Relaxed structures from a DFT study of the Frank partial of vacancy type in GaAs (F-43m)

They can include metastable forms and reference structures, such as a clean host or a free molecule. Learned potentials proposed many of the starting structures, and made any amorphous part.

The stacking fault alone (6 As and 6 Ga atoms), relaxed in r2SCAN:
12
Lattice="3.4714 0 2.0042 -1.1571 19.6726 2.0042 0 0 4.0084" pbc="T T T"
Ga 1.735 6.972 2.004
Ga -0.579 13.517 2.004
As -0.579 15.97 2.004
Ga 0.578 0.415 4.008
As 0.578 2.881 4.008
Ga 2.893 3.701 4.008
As 2.893 6.154 4.008
Ga 0.578 10.245 4.008
As 0.578 12.699 4.008
As 1.736 9.427 6.013
Ga 1.735 16.794 6.013
As 1.735 19.261 6.013

A clean dipole's atoms and cell (154 As and 154 Ga atoms), relaxed in r2SCAN:
308
Lattice="21.3215 -21.2769 -1.8854 20.0624 21.2769 1.9412 0 0 8.0168" pbc="T T T"
As 23.969 -11.875 0.05
Ga 26.288 -11.041 0.028
As 26.293 -8.583 0.033
Ga 28.54 -7.616 0.007
As 33.07 -7.457 0.032
Ga 7.865 -6.639 0.043
As 28.514 -5.207 0.022
Ga 24.011 -4.544 0.041
As 7.916 -4.17 0.032
Ga 30.558 -3.882 0.035
As 35.281 -3.736 0.05
Ga 10.279 -3.616 -0.032
Ga 3.353 -2.956 0.03
As 24.105 -2.11 0.039
Ga 29.545 -1.699 0.033
Ga 26.367 -1.224 0.023
As 3.496 -0.471 0.042
As 37.71 -0.356 0.049
As 19.105 -18.343 0.091
Ga 21.491 -17.58 0.093
As 21.582 -15.117 0.072
Ga 23.939 -14.338 0.06
Ga 16.945 -14.101 0.077
As 17.001 -11.636 0.07
Ga 19.347 -10.948 0.065
Ga 12.43 -10.402 0.077
As 19.38 -8.499 0.062
As 12.446 -7.947 0.089
Ga 21.702 -7.754 0.052
Ga 14.815 -7.389 0.059
Ga 35.274 -6.263 0.051
As 21.711 -5.309 0.053
As 14.849 -4.958 0.061
Ga 17.194 -4.328 0.067
Ga 37.639 -2.852 0.055
As 17.248 -1.909 0.089
Ga 19.562 -1.172 0.068
Ga 12.705 -0.595 0.095
Ga 14.957 2.117 0.217
As 12.602 1.737 0.871
Ga 9.472 7.568 1.786
As 7.359 6.183 1.938
As 14.093 7.654 1.924
As 9.533 10.026 1.875
As 16.308 11.025 1.95
Ga 11.686 11.332 1.912
Ga 27.459 -14.29 2.035
As 27.474 -11.789 2.04
Ga 29.687 -10.624 2.015
As 29.762 -8.161 2.031
Ga 25.152 -7.767 2.04
Ga 31.894 -6.785 2.04
As 25.153 -5.316 2.042
Ga 27.412 -4.388 2.026
As 31.891 -4.275 2.04
As 4.505 -3.834 2.032
Ga 6.894 -3.166 2.034
Ga 34.056 -2.936 2.047
As 27.731 -1.956 2.03
Ga 22.998 -1.249 2.048
As 7.173 -0.652 2.023
As 34.066 -0.307 2.04
Ga 4.813 0.318 2.021
Ga 31.875 0.993 2.03
As 22.991 1.179 2.045
Ga 25.298 1.954 2.032
As 4.968 2.819 2.01
As 32.156 3.476 2.021
Ga 7.376 3.607 2.017
Ga 34.54 4.031 2.023
As 25.302 4.361 2.023
As 18.539 4.523 2.043
Ga 27.647 4.928 2.02
Ga 20.827 5.303 2.026
As 34.651 6.518 2.013
As 27.725 7.361 2.005
As 20.846 7.743 1.993
Ga 30.103 7.865 2.007
Ga 23.16 8.48 1.997
Ga 16.338 8.583 1.963
As 30.124 10.322 1.999
As 23.188 10.924 1.982
Ga 25.527 11.605 1.989
Ga 18.613 11.865 1.964
As 25.563 14.053 1.978
As 18.637 14.321 1.955
Ga 20.977 15.104 1.966
As 21.044 17.564 1.959
As 22.679 -18.407 2.102
Ga 17.936 -17.491 2.094
As 25.117 -15.148 2.067
As 18.062 -15.012 2.081
Ga 20.423 -14.277 2.078
As 20.479 -11.814 2.068
As 13.547 -11.335 2.071
Ga 22.815 -11.045 2.056
Ga 15.899 -10.715 2.074
As 22.842 -8.587 2.053
As 15.923 -8.265 2.074
As 8.959 -7.566 2.055
Ga 18.27 -7.622 2.067
Ga 11.309 -6.962 2.064
As 18.297 -5.185 2.071
As 11.325 -4.479 2.07
Ga 20.61 -4.453 2.06
Ga 13.734 -4.114 2.067
As 20.691 -2.017 2.062
As 13.709 -1.719 2.075
Ga 16.086 -1.076 2.081
Ga 38.951 0.454 2.051
As 16.259 1.316 2.092
Ga 18.525 2.094 2.062
Ga 13.995 5.26 2.127
As 11.571 4.744 2.536
As 12.747 1.498 3.386
As 10.849 6.882 3.662
Ga 12.897 8.278 3.905
As 12.892 10.711 3.923
As 15.149 14.248 3.943
As 17.503 17.598 3.948
As 19.969 20.876 3.949
Ga 26.276 -11.041 4.045
As 26.284 -8.581 4.047
As 12.449 -7.936 4.045
Ga 28.516 -7.583 4.028
As 33.076 -7.47 4.042
As 28.501 -5.185 4.038
Ga 24.015 -4.546 4.049
Ga 30.556 -3.879 4.041
As 35.281 -3.737 4.049
Ga 3.354 -2.959 4.029
Ga 29.544 -1.698 4.019
Ga 26.37 -1.23 4.044
As 3.501 -0.475 4
Ga 1.162 0.396 3.996
As 30.535 0.5 4.039
Ga 35.359 0.515 4.037
As 26.4 1.151 4.046
Ga 21.863 2.019 4.049
Ga 15.044 2.111 4.028
As 8.555 2.613 4.045
As 35.616 3.047 4.032
Ga 3.748 3.651 3.996
As 28.736 4.118 4.043
As 21.916 4.453 4.037
Ga 31.124 4.48 4.038
Ga 24.222 5.193 4.043
Ga 17.433 5.346 4.046
As 31.211 6.938 4.017
Ga 33.574 7.482 4.02
As 24.272 7.623 4.001
As 17.439 7.779 3.987
Ga 26.612 8.277 3.988
Ga 19.736 8.586 3.998
As 26.642 10.711 3.987
As 19.749 11.034 3.975
Ga 29.016 11.251 4
Ga 15.131 11.77 3.952
Ga 22.075 11.797 3.983
As 22.12 14.254 3.973
Ga 24.474 14.969 3.983
Ga 17.466 15.128 3.956
Ga 19.871 18.399 3.958
As 19.106 -18.344 4.102
Ga 21.493 -17.583 4.107
As 21.58 -15.12 4.085
Ga 23.936 -14.342 4.075
Ga 16.943 -14.106 4.082
As 23.961 -11.877 4.063
As 17.001 -11.641 4.075
Ga 19.347 -10.95 4.072
Ga 12.437 -10.39 4.06
As 19.381 -8.5 4.07
Ga 21.704 -7.756 4.06
Ga 14.814 -7.369 4.084
Ga 7.858 -6.636 4.059
Ga 35.276 -6.265 4.057
As 21.714 -5.311 4.061
As 14.84 -4.933 4.094
Ga 17.191 -4.324 4.077
As 7.901 -4.163 4.063
Ga 37.638 -2.851 4.063
As 24.107 -2.112 4.053
As 17.248 -1.906 4.067
Ga 19.562 -1.166 4.056
Ga 12.71 -0.787 4.135
As 37.709 -0.354 4.054
Ga 8.247 0.112 4.148
As 19.564 1.264 4.091
As 15.171 4.504 4.087
Ga 10.269 -3.641 4.176
Ga 11.029 3.091 4.251
As 10.353 -1.222 4.816
Ga 28.614 1.828 4.8
Ga 9.558 7.326 5.787
As 9.599 9.875 5.832
As 7.348 6.146 5.901
As 13.994 7.523 5.939
Ga 11.686 11.31 5.925
Ga 27.493 -14.312 6.048
As 27.489 -11.805 6.036
Ga 29.717 -10.668 5.957
As 29.775 -8.19 6.004
Ga 31.893 -6.783 6.038
Ga 27.412 -4.379 6.046
As 31.89 -4.27 6.046
As 4.469 -3.849 6.042
As 27.748 -1.951 6.046
As 34.127 -0.337 6.049
Ga 4.665 0.338 6.03
Ga 31.934 0.873 6.04
Ga 25.224 1.913 6.04
As 4.952 2.821 5.999
As 32.153 3.413 6.03
Ga 7.376 3.599 6.018
Ga 34.526 4.022 6.035
As 25.343 4.342 6.029
Ga 27.672 5.062 6.025
Ga 20.81 5.292 6.042
As 34.649 6.51 6.026
As 27.711 7.459 6.012
As 20.858 7.734 5.999
Ga 30.106 7.885 6.015
Ga 16.25 8.515 5.981
Ga 23.169 8.482 6.003
As 30.132 10.338 6.007
As 23.189 10.923 5.99
As 16.283 10.978 5.962
Ga 25.533 11.586 5.997
Ga 18.592 11.843 5.975
As 25.562 14.039 5.99
As 18.627 14.306 5.964
Ga 20.969 15.096 5.972
As 21.043 17.558 5.963
As 22.691 -18.406 6.115
Ga 17.934 -17.49 6.102
As 25.136 -15.149 6.075
As 18.059 -15.01 6.09
Ga 20.419 -14.277 6.086
As 20.477 -11.813 6.077
As 13.537 -11.314 6.078
Ga 22.812 -11.042 6.067
Ga 15.898 -10.729 6.079
As 22.841 -8.584 6.064
As 15.925 -8.284 6.076
Ga 25.15 -7.762 6.052
As 8.973 -7.572 6.061
Ga 18.269 -7.627 6.075
Ga 11.358 -7.091 6.077
As 25.154 -5.312 6.054
As 18.293 -5.193 6.077
As 11.411 -4.663 6.084
Ga 20.606 -4.46 6.066
Ga 13.747 -4.011 6.101
Ga 6.836 -3.167 6.064
Ga 34.071 -2.952 6.054
As 20.663 -2.026 6.068
As 13.857 -1.567 6.142
Ga 22.975 -1.259 6.055
Ga 16.207 -1.033 6.088
As 6.924 -0.637 6.084
Ga 38.959 0.452 6.059
As 22.946 1.167 6.051
As 16.059 1.369 6.134
Ga 18.391 2.109 6.08
As 18.509 4.535 6.07
Ga 13.899 5.075 6.073
As 12.109 3.432 6.385
As 10.383 -1.186 7.342
Ga 28.614 1.83 7.273
As 10.705 6.862 7.843
Ga 12.831 8.2 7.936
As 12.875 10.662 7.935
Ga 8.334 0.208 7.963
Ga 1.16 0.398 8.035
As 30.534 0.5 8.038
As 26.401 1.155 8.034
As 8.586 2.821 8.045
As 35.616 3.044 8.039
Ga 3.768 3.652 8.005
As 28.736 4.125 8.013
As 21.924 4.45 8.04
Ga 31.124 4.481 8.018
Ga 24.227 5.192 8.015
As 31.211 6.94 8.018
Ga 33.571 7.496 8.024
As 24.27 7.622 8.013
As 17.448 7.779 7.982
Ga 26.61 8.274 8.033
Ga 19.742 8.583 7.992
As 26.639 10.707 8.012
As 19.749 11.031 7.981
Ga 29.011 11.249 8.01
Ga 15.111 11.756 7.957
Ga 22.074 11.792 7.99
As 15.142 14.242 7.952
As 22.111 14.247 7.981
Ga 24.46 14.958 7.988
Ga 17.463 15.126 7.964
As 17.504 17.598 7.956
Ga 19.878 18.402 7.965
As 19.994 20.879 7.956
Ga 35.36 0.513 8.061
As 19.57 1.258 8.053
Ga 21.867 2.016 8.056
As 15.112 4.52 8.117
Ga 17.388 5.349 8.079
Ga 10.731 4.355 8.16

A clean dipole's atoms and cell (156 As and 156 Ga atoms), relaxed in r2SCAN:
312
Lattice="22.0822 -21.1981 -2.2752 19.8627 21.1981 1.8711 0 0 8.0168" pbc="T T T"
As 34.586 -7.341 -0.399
Ga 11.417 -3.812 -0.367
As 36.89 -3.814 -0.438
Ga 32.237 -3.338 -0.447
As 20.625 -18.314 -0.274
Ga 22.994 -17.497 -0.271
As 23.03 -15.03 -0.263
Ga 25.372 -14.168 -0.27
As 25.403 -11.693 -0.267
Ga 20.689 -10.986 -0.252
Ga 27.7 -10.713 -0.279
As 27.742 -8.24 -0.272
Ga 23.03 -7.73 -0.252
Ga 29.994 -7.121 -0.303
As 30.053 -4.653 -0.264
As 15.923 -14.927 -0.235
Ga 18.295 -14.212 -0.249
As 18.341 -11.749 -0.242
Ga 13.701 -10.553 -0.216
As 20.709 -8.539 -0.246
As 13.695 -8.099 -0.238
Ga 16.089 -7.596 -0.242
As 23.012 -5.297 -0.233
As 16.114 -5.185 -0.249
Ga 18.439 -4.456 -0.234
Ga 25.299 -4.439 -0.236
As 18.489 -2.032 -0.233
As 25.127 -2.038 -0.168
Ga 20.744 -1.223 -0.199
Ga 13.889 -1.147 -0.214
Ga 9.012 -6.665 -0.112
As 9.011 -4.166 -0.089
Ga 4.389 -2.931 -0.052
Ga 27.342 -1.145 -0.122
As 27.245 1.239 -0.059
As 4.34 -0.434 0.006
Ga 9.224 0.313 0.307
Ga 29.612 1.572 0.265
Ga 33.411 0.319 1.408
As 35.751 -0.478 1.488
Ga 33.385 -6.611 1.605
As 33.427 -4.09 1.562
Ga 35.698 -3.008 1.563
Ga 40.444 0.404 1.564
As 33.316 2.973 1.649
Ga 35.699 3.758 1.614
As 24.202 -18.302 1.729
Ga 19.42 -17.499 1.732
As 26.569 -14.961 1.729
Ga 21.836 -14.235 1.742
As 21.874 -11.777 1.749
As 28.898 -11.471 1.715
Ga 24.208 -10.929 1.74
Ga 31.119 -10.302 1.677
As 24.23 -8.475 1.748
As 31.183 -7.822 1.689
Ga 26.529 -7.538 1.736
As 12.568 -4.722 1.668
As 15.159 -1.984 1.676
Ga 31.202 7.636 1.71
As 31.182 10.12 1.72
As 19.478 -15.033 1.75
Ga 14.824 -13.956 1.777
As 14.834 -11.485 1.781
Ga 17.206 -10.876 1.767
As 17.221 -8.439 1.766
Ga 19.559 -7.716 1.762
Ga 12.552 -7.174 1.762
As 19.562 -5.282 1.771
As 26.532 -5.097 1.76
Ga 21.866 -4.491 1.777
Ga 14.991 -4.359 1.755
Ga 28.801 -4.077 1.758
As 21.789 -2.06 1.821
Ga 17.417 -1.187 1.753
Ga 24.042 -1.23 1.842
As 17.404 1.227 1.814
Ga 19.633 2.06 1.839
As 28.784 7.264 1.829
Ga 24.122 8.461 1.846
As 24.132 10.891 1.83
Ga 26.506 11.497 1.803
As 26.501 13.957 1.797
As 19.493 14.22 1.841
Ga 21.843 15.024 1.828
As 21.882 17.484 1.829
Ga 17.142 18.283 1.835
As 10.155 -7.632 1.876
As 5.551 -3.824 1.948
As 28.625 -1.678 1.872
As 23.969 1.189 1.895
Ga 12.95 1.799 1.925
Ga 26.198 2.022 1.941
As 12.617 4.151 1.935
As 26.339 4.403 1.874
As 19.518 4.487 1.866
Ga 28.733 4.84 1.898
Ga 14.888 5.115 1.893
Ga 21.806 5.29 1.866
As 14.844 7.539 1.896
Ga 10.167 7.72 1.929
As 21.794 7.72 1.858
Ga 17.138 8.464 1.874
As 10.229 10.203 1.94
As 17.142 10.91 1.868
Ga 12.454 11.363 1.894
Ga 19.468 11.767 1.851
Ga 14.78 14.893 1.858
Ga 7.927 -3.115 1.954
As 0.84 -0.411 1.994
Ga 5.534 0.382 2.013
As 5.672 2.918 1.993
Ga 7.985 3.937 1.971
As 7.977 6.473 1.972
As 7.8 -0.561 2.15
Ga 30.266 0.131 2.291
As 10.907 0.53 2.295
As 32.328 -0.773 3.369
As 11.874 -1.411 3.491
Ga 36.911 0.406 3.514
As 34.585 -7.336 3.61
As 36.89 -3.813 3.57
Ga 32.237 -3.339 3.561
As 39.243 -0.427 3.552
As 36.906 2.91 3.607
As 20.625 -18.313 3.731
Ga 22.995 -17.495 3.732
As 23.03 -15.029 3.743
Ga 25.374 -14.17 3.735
As 25.405 -11.695 3.739
Ga 27.703 -10.716 3.72
As 27.743 -8.243 3.731
Ga 29.995 -7.124 3.702
As 30.053 -4.654 3.743
Ga 11.439 -3.866 3.689
Ga 14.252 -1.13 3.703
Ga 32.284 4.115 3.696
As 32.325 6.637 3.694
Ga 30.044 11.083 3.739
As 15.923 -14.927 3.775
Ga 18.296 -14.214 3.759
As 18.342 -11.752 3.766
Ga 20.69 -10.989 3.757
Ga 13.702 -10.556 3.787
As 20.711 -8.542 3.762
As 13.693 -8.104 3.762
Ga 23.031 -7.732 3.757
Ga 16.084 -7.588 3.773
As 23.014 -5.299 3.775
As 16.108 -5.173 3.767
Ga 18.433 -4.446 3.773
Ga 25.301 -4.441 3.773
As 18.422 -2.02 3.799
As 25.141 -2.04 3.837
Ga 20.693 -1.221 3.822
As 14.267 1.23 3.83
Ga 16.447 2.093 3.847
Ga 27.645 8.156 3.834
As 27.647 10.598 3.804
Ga 22.991 11.745 3.838
As 23.012 14.193 3.831
Ga 25.381 14.892 3.808
Ga 18.303 15.009 3.848
As 18.337 17.474 3.839
Ga 20.694 18.309 3.838
Ga 9.033 -6.654 3.903
As 9.031 -4.138 3.932
Ga 27.353 -1.145 3.884
As 20.663 1.213 3.861
As 27.258 1.239 3.948
Ga 22.907 2.033 3.89
As 29.852 3.934 3.905
As 16.127 4.465 3.888
As 22.922 4.459 3.873
Ga 11.305 4.592 3.943
Ga 25.226 5.219 3.874
Ga 18.398 5.315 3.878
As 11.347 7.068 3.946
As 25.257 7.628 3.851
As 18.342 7.734 3.876
Ga 13.602 8.179 3.905
Ga 20.653 8.544 3.865
As 13.649 10.65 3.899
As 20.65 10.981 3.854
Ga 15.938 11.648 3.875
As 15.973 14.12 3.862
Ga 4.391 -2.921 3.965
As 4.383 -0.42 4.047
Ga 2.046 0.411 4.01
As 9.131 3.251 4.039
Ga 4.485 3.745 4.002
Ga 6.786 7.223 3.992
Ga 9.066 0.663 4.114
Ga 29.624 1.572 4.281
Ga 33.412 0.319 5.416
As 35.754 -0.477 5.497
As 11.208 -0.166 5.455
Ga 33.385 -6.608 5.615
As 33.428 -4.088 5.571
Ga 35.699 -3.007 5.572
Ga 40.435 0.405 5.566
Ga 35.698 3.758 5.624
As 24.188 -18.302 5.738
Ga 19.424 -17.498 5.74
As 26.562 -14.955 5.741
Ga 28.849 -13.94 5.732
As 28.889 -11.448 5.728
Ga 24.211 -10.93 5.747
Ga 31.115 -10.29 5.692
As 31.181 -7.814 5.7
Ga 26.532 -7.543 5.744
As 12.587 -4.757 5.7
As 33.316 2.972 5.658
Ga 31.202 7.635 5.718
As 31.182 10.119 5.727
As 19.48 -15.033 5.759
Ga 21.839 -14.236 5.751
Ga 14.822 -13.954 5.786
As 21.876 -11.777 5.758
As 14.831 -11.482 5.79
Ga 17.205 -10.88 5.773
As 24.231 -8.475 5.757
As 17.224 -8.445 5.77
Ga 19.561 -7.716 5.767
Ga 12.558 -7.2 5.768
As 19.561 -5.283 5.774
As 26.533 -5.101 5.77
Ga 21.866 -4.493 5.782
Ga 14.995 -4.333 5.77
Ga 28.801 -4.078 5.767
As 21.804 -2.062 5.808
As 15.068 -1.946 5.816
Ga 17.354 -1.188 5.821
Ga 24.052 -1.229 5.839
Ga 12.936 1.626 5.779
As 28.784 7.264 5.836
As 24.139 10.897 5.839
Ga 26.514 11.508 5.814
As 26.516 13.971 5.806
Ga 21.842 15.024 5.838
As 21.884 17.486 5.84
Ga 17.142 18.283 5.842
As 10.156 -7.639 5.889
As 28.622 -1.678 5.886
As 17.395 1.228 5.878
As 23.971 1.19 5.891
Ga 26.2 2.022 5.941
Ga 19.628 2.057 5.883
As 12.584 4.01 5.908
As 26.339 4.402 5.88
As 19.522 4.486 5.881
Ga 28.733 4.84 5.904
Ga 14.847 5.056 5.891
Ga 21.81 5.291 5.879
As 14.828 7.496 5.899
As 21.799 7.722 5.868
Ga 17.125 8.444 5.882
Ga 24.126 8.466 5.856
As 17.136 10.896 5.877
Ga 12.453 11.371 5.905
Ga 19.463 11.761 5.86
As 19.491 14.217 5.851
Ga 14.78 14.895 5.866
As 5.582 -3.793 5.953
Ga 7.964 -3.034 5.963
As 0.825 -0.412 5.992
As 5.666 2.939 6.024
As 7.972 6.496 6.018
Ga 10.159 7.743 5.959
As 10.225 10.219 5.957
As 7.944 -0.425 6.128
Ga 5.604 0.408 6.076
Ga 7.967 3.966 6.069
Ga 30.265 0.128 6.308
As 32.33 -0.773 7.377
Ga 36.914 0.406 7.524
As 11.451 -1.368 7.572
As 39.249 -0.427 7.564
As 36.909 2.909 7.616
Ga 32.281 4.114 7.704
As 32.323 6.637 7.703
Ga 30.044 11.079 7.747
Ga 27.647 8.155 7.841
As 27.648 10.595 7.812
Ga 22.994 11.75 7.845
As 23.023 14.203 7.838
Ga 25.397 14.912 7.817
As 18.334 17.473 7.847
Ga 20.689 18.306 7.846
As 14.045 1.21 7.875
As 20.707 1.208 7.868
Ga 16.278 2.044 7.86
Ga 22.939 2.038 7.898
As 29.849 3.935 7.914
As 16.091 4.436 7.894
Ga 11.328 4.546 7.937
As 22.931 4.461 7.882
Ga 25.232 5.221 7.883
Ga 18.372 5.292 7.881
As 11.366 7.036 7.937
As 25.261 7.629 7.86
As 18.331 7.718 7.884
Ga 13.608 8.171 7.907
Ga 20.645 8.538 7.871
As 13.65 10.645 7.903
As 20.65 10.978 7.862
Ga 15.938 11.647 7.882
As 15.971 14.119 7.869
Ga 18.3 15.008 7.856
Ga 2.019 0.411 8.003
As 9.247 3.092 8.023
Ga 4.463 3.749 8.021
